Relaxed structures from a DFT study of CH3NC adsorbed on Sc/Si-terminated ScSi(010) (axes c < a < b)

They can include metastable forms and reference structures, such as a clean host or a free molecule. Learned potentials proposed many of the starting structures, and made any amorphous part.

A slab (C2H3NSc32Si32), relaxed in rev-vdW-DF2 with the first 32 atoms held:
70
Lattice="10.8048 0 0 -0.896 10.7675 0 0 0 25" pbc="T T F"
Sc 0.619 0.673 6
Sc 6.022 0.673 6
Sc 3.096 3.365 6
Sc 8.499 3.365 6
Sc 0.171 6.057 6
Sc 5.574 6.057 6
Sc 2.648 8.749 6
Sc 8.051 8.749 6
Si 3.321 0.673 6.562
Si 8.723 0.673 6.562
Si 0.395 3.365 6.562
Si 5.798 3.365 6.562
Si 2.873 6.057 6.562
Si 8.275 6.057 6.562
Si -0.053 8.749 6.562
Si 5.35 8.749 6.562
Si 4.559 2.019 8.182
Si 9.961 2.019 8.182
Si 1.634 4.711 8.182
Si 7.036 4.711 8.182
Si 4.111 7.403 8.182
Si 9.514 7.403 8.182
Si 1.186 10.095 8.182
Si 6.588 10.095 8.182
Sc 1.858 2.019 8.744
Sc 7.26 2.019 8.744
Sc 4.335 4.711 8.744
Sc 9.738 4.711 8.744
Sc 1.41 7.403 8.744
Sc 6.812 7.403 8.744
Sc 3.887 10.095 8.744
Sc 9.289 10.095 8.744
Sc 9.932 2.042 10.899
Sc 1.198 10.074 10.913
Sc 6.536 10.088 10.945
Sc 4.587 2.015 10.959
Sc 1.634 4.746 10.953
Sc 7.058 4.7 10.956
Sc 4.105 7.415 10.951
Sc 9.516 7.358 10.957
Si 1.911 2.087 11.387
Si 9.206 10.017 11.409
Si 7.26 2.004 11.538
Si 4.342 4.712 11.504
Si 1.395 7.405 11.548
Si 6.811 7.395 11.499
Si 3.87 10.111 11.543
Si 9.762 4.699 11.563
Si 0.577 0.684 12.669
Si 3.11 3.372 13.147
Si 2.667 8.741 13.146
Si 6.001 0.672 13.219
Si 8.511 3.357 13.188
Si 0.181 6.059 13.236
Si 5.582 6.053 13.175
Si 8.065 8.747 13.177
Sc 8.846 0.682 13.614
Sc 5.797 3.364 13.607
Sc 2.888 6.05 13.604
Sc 8.271 6.069 13.612
Sc 5.368 8.736 13.6
Sc 3.034 0.646 13.719
Sc 0.435 3.105 13.731
Sc -0.014 8.981 13.739
C 0.725 0.98 14.529
N 0.471 10.637 15.133
C 0.776 10.764 16.558
H 2.268 0.908 16.772
H 1.343 9.884 16.898
H 0.747 0.077 17.158

A slab (C2H3NSc32Si32), relaxed in rev-vdW-DF2 with the first 32 atoms held:
70
Lattice="10.8048 0 0 -0.896 10.7675 0 0 0 25" pbc="T T F"
Sc 0.619 0.673 6
Sc 6.022 0.673 6
Sc 3.096 3.365 6
Sc 8.499 3.365 6
Sc 0.171 6.057 6
Sc 5.574 6.057 6
Sc 2.648 8.749 6
Sc 8.051 8.749 6
Si 3.321 0.673 6.562
Si 8.723 0.673 6.562
Si 0.395 3.365 6.562
Si 5.798 3.365 6.562
Si 2.873 6.057 6.562
Si 8.275 6.057 6.562
Si -0.053 8.749 6.562
Si 5.35 8.749 6.562
Si 4.559 2.019 8.182
Si 9.961 2.019 8.182
Si 1.634 4.711 8.182
Si 7.036 4.711 8.182
Si 4.111 7.403 8.182
Si 9.514 7.403 8.182
Si 1.186 10.095 8.182
Si 6.588 10.095 8.182
Sc 1.858 2.019 8.744
Sc 7.26 2.019 8.744
Sc 4.335 4.711 8.744
Sc 9.738 4.711 8.744
Sc 1.41 7.403 8.744
Sc 6.812 7.403 8.744
Sc 3.887 10.095 8.744
Sc 9.289 10.095 8.744
Sc 9.543 7.38 10.899
Sc 1.238 10.101 10.945
Sc 6.576 10.116 10.913
Sc 4.566 2.007 10.951
Sc 9.959 2.064 10.956
Sc 1.612 4.721 10.956
Sc 7.036 4.676 10.953
Sc 4.083 7.407 10.959
Si 6.759 7.336 11.388
Si 9.373 10.173 11.409
Si 1.859 2.027 11.499
Si 7.275 2.017 11.548
Si 4.329 4.71 11.504
Si 1.41 7.418 11.538
Si 3.904 10.079 11.543
Si 9.713 4.723 11.562
Si 8.094 8.738 12.669
Si 6.004 0.682 13.146
Si 5.561 6.05 13.147
Si 0.606 0.675 13.176
Si 3.088 3.369 13.175
Si 8.489 3.363 13.236
Si 0.159 6.066 13.188
Si 2.669 8.75 13.219
Sc 3.302 0.686 13.6
Sc 0.399 3.353 13.612
Sc 5.782 3.373 13.604
Sc 2.874 6.058 13.607
Sc -0.176 8.74 13.614
Sc 8.684 0.443 13.738
Sc 8.236 6.317 13.731
Sc 5.636 8.776 13.719
C 7.945 8.442 14.529
N 7.304 9.553 15.132
C 7.005 9.433 16.558
H 6.423 8.514 16.779
H 6.426 10.308 16.893
H 7.933 9.372 17.155

A slab (C2H3NSc32Si32), relaxed in rev-vdW-DF2 with the first 32 atoms held:
70
Lattice="10.8048 0 0 -0.896 10.7675 0 0 0 25" pbc="T T F"
Sc 0.619 0.673 6
Sc 6.022 0.673 6
Sc 3.096 3.365 6
Sc 8.499 3.365 6
Sc 0.171 6.057 6
Sc 5.574 6.057 6
Sc 2.648 8.749 6
Sc 8.051 8.749 6
Si 3.321 0.673 6.562
Si 8.723 0.673 6.562
Si 0.395 3.365 6.562
Si 5.798 3.365 6.562
Si 2.873 6.057 6.562
Si 8.275 6.057 6.562
Si -0.053 8.749 6.562
Si 5.35 8.749 6.562
Si 4.559 2.019 8.182
Si 9.961 2.019 8.182
Si 1.634 4.711 8.182
Si 7.036 4.711 8.182
Si 4.111 7.403 8.182
Si 9.514 7.403 8.182
Si 1.186 10.095 8.182
Si 6.588 10.095 8.182
Sc 1.858 2.019 8.744
Sc 7.26 2.019 8.744
Sc 4.335 4.711 8.744
Sc 9.738 4.711 8.744
Sc 1.41 7.403 8.744
Sc 6.812 7.403 8.744
Sc 3.887 10.095 8.744
Sc 9.289 10.095 8.744
Sc 4.557 1.967 10.945
Sc 7.061 4.683 10.899
Sc 4.089 7.413 10.913
Sc 9.949 2.04 10.956
Sc 1.589 4.709 10.957
Sc 9.549 7.406 10.953
Sc 1.198 10.089 10.951
Sc 6.582 10.122 10.959
Si 4.264 4.621 11.409
Si 6.875 7.461 11.387
Si 1.85 2.017 11.499
Si 7.245 2.017 11.538
Si 1.413 7.388 11.548
Si 3.905 10.079 11.543
Si 9.29 10.101 11.504
Si 9.724 4.734 11.562
Si 5.588 6.015 12.669
Si 2.639 8.766 13.147
Si 8.057 8.762 13.147
Si 0.615 0.681 13.175
Si 6.022 0.652 13.219
Si 3.093 3.379 13.177
Si 8.489 3.376 13.188
Si 0.173 6.066 13.236
Sc 3.306 0.69 13.6
Sc 8.722 0.672 13.607
Sc 0.408 3.362 13.612
Sc 5.796 3.488 13.614
Sc -0.061 8.763 13.604
Sc 3.1 6.115 13.738
Sc 8.012 6.075 13.731
Sc 5.346 8.461 13.719
C 5.87 6.188 14.529
N 4.712 6.736 15.133
C 4.812 7.051 16.558
H 5.681 7.706 16.773
H 3.894 7.558 16.894
H 4.951 6.134 17.16

A slab (C2H3NSc32Si32), relaxed in rev-vdW-DF2 with the first 32 atoms held:
70
Lattice="10.8048 0 0 -0.896 10.7675 0 0 0 25" pbc="T T F"
Sc 0.619 0.673 6
Sc 6.022 0.673 6
Sc 3.096 3.365 6
Sc 8.499 3.365 6
Sc 0.171 6.057 6
Sc 5.574 6.057 6
Sc 2.648 8.749 6
Sc 8.051 8.749 6
Si 3.321 0.673 6.562
Si 8.723 0.673 6.562
Si 0.395 3.365 6.562
Si 5.798 3.365 6.562
Si 2.873 6.057 6.562
Si 8.275 6.057 6.562
Si -0.053 8.749 6.562
Si 5.35 8.749 6.562
Si 4.559 2.019 8.182
Si 9.961 2.019 8.182
Si 1.634 4.711 8.182
Si 7.036 4.711 8.182
Si 4.111 7.403 8.182
Si 9.514 7.403 8.182
Si 1.186 10.095 8.182
Si 6.588 10.095 8.182
Sc 1.858 2.019 8.744
Sc 7.26 2.019 8.744
Sc 4.335 4.711 8.744
Sc 9.738 4.711 8.744
Sc 1.41 7.403 8.744
Sc 6.812 7.403 8.744
Sc 3.887 10.095 8.744
Sc 9.289 10.095 8.744
Sc 4.56 2.04 10.937
Sc 9.961 1.996 10.936
Sc 1.621 4.713 10.944
Sc 7.015 4.709 10.937
Sc 4.108 7.416 10.944
Sc 9.512 7.389 10.939
Sc 1.199 10.097 10.939
Sc 6.611 10.097 10.936
Si 1.859 2.02 11.504
Si 7.26 2.019 11.487
Si 4.316 4.728 11.53
Si 9.72 4.696 11.466
Si 1.408 7.404 11.482
Si 6.812 7.402 11.504
Si 3.901 10.114 11.466
Si 9.307 10.079 11.519
Si 6.028 0.677 13.146
Si 8.496 3.359 13.146
Si 0.119 6.01 13.107
Si 2.691 8.805 13.107
Si 0.63 0.652 13.163
Si 3.091 3.375 13.172
Si 5.564 6.062 13.172
Si 8.072 8.74 13.163
Sc 3.334 0.676 13.579
Sc 8.715 0.68 13.577
Sc 0.382 3.354 13.572
Sc 5.81 3.354 13.579
Sc 8.273 6.044 13.579
Sc 5.359 8.763 13.572
Sc 2.79 6.133 13.737
Sc 0.046 8.658 13.712
C 1.306 7.501 15.052
N 2.12 6.752 15.69
C 2.239 6.643 17.139
H 2.066 5.601 17.449
H 3.259 6.919 17.45
H 1.512 7.301 17.64

A slab (C2H3NSc32Si32), relaxed in rev-vdW-DF2 with the first 32 atoms held:
70
Lattice="10.8048 0 0 -0.896 10.7675 0 0 0 25" pbc="T T F"
Sc 0.619 0.673 6
Sc 6.022 0.673 6
Sc 3.096 3.365 6
Sc 8.499 3.365 6
Sc 0.171 6.057 6
Sc 5.574 6.057 6
Sc 2.648 8.749 6
Sc 8.051 8.749 6
Si 3.321 0.673 6.562
Si 8.723 0.673 6.562
Si 0.395 3.365 6.562
Si 5.798 3.365 6.562
Si 2.873 6.057 6.562
Si 8.275 6.057 6.562
Si -0.053 8.749 6.562
Si 5.35 8.749 6.562
Si 4.559 2.019 8.182
Si 9.961 2.019 8.182
Si 1.634 4.711 8.182
Si 7.036 4.711 8.182
Si 4.111 7.403 8.182
Si 9.514 7.403 8.182
Si 1.186 10.095 8.182
Si 6.588 10.095 8.182
Sc 1.858 2.019 8.744
Sc 7.26 2.019 8.744
Sc 4.335 4.711 8.744
Sc 9.738 4.711 8.744
Sc 1.41 7.403 8.744
Sc 6.812 7.403 8.744
Sc 3.887 10.095 8.744
Sc 9.289 10.095 8.744
Sc 4.611 2.026 10.945
Sc 9.949 2.04 10.913
Sc 1.216 10.072 10.899
Sc 7.043 4.699 10.951
Sc 1.632 4.757 10.957
Sc 4.09 7.413 10.956
Sc 9.514 7.368 10.953
Sc 6.561 10.099 10.959
Si 1.942 2.098 11.409
Si 9.237 10.028 11.387
Si 7.277 2.003 11.543
Si 4.336 4.719 11.499
Si 9.752 4.709 11.548
Si 6.806 7.402 11.504
Si 3.888 10.11 11.538
Si 1.385 7.415 11.562
Si 0.662 0.662 12.669
Si 8.481 3.374 13.146
Si 8.038 8.742 13.147
Si 6.043 0.674 13.219
Si 3.083 3.367 13.176
Si 0.162 6.055 13.236
Si 5.565 6.061 13.175
Si 2.636 8.758 13.188
Sc 3.198 0.665 13.614
Sc 5.78 3.378 13.6
Sc 2.877 6.045 13.612
Sc 8.26 6.065 13.604
Sc 5.351 8.75 13.607
Sc 9.009 0.701 13.719
Sc 0.357 3.135 13.738
Sc -0.092 9.01 13.732
C 0.512 0.367 14.529
N 10.678 1.478 15.133
C 10.374 1.356 16.558
H 9.782 0.443 16.775
H 9.804 2.236 16.895
H 0.496 1.282 17.157
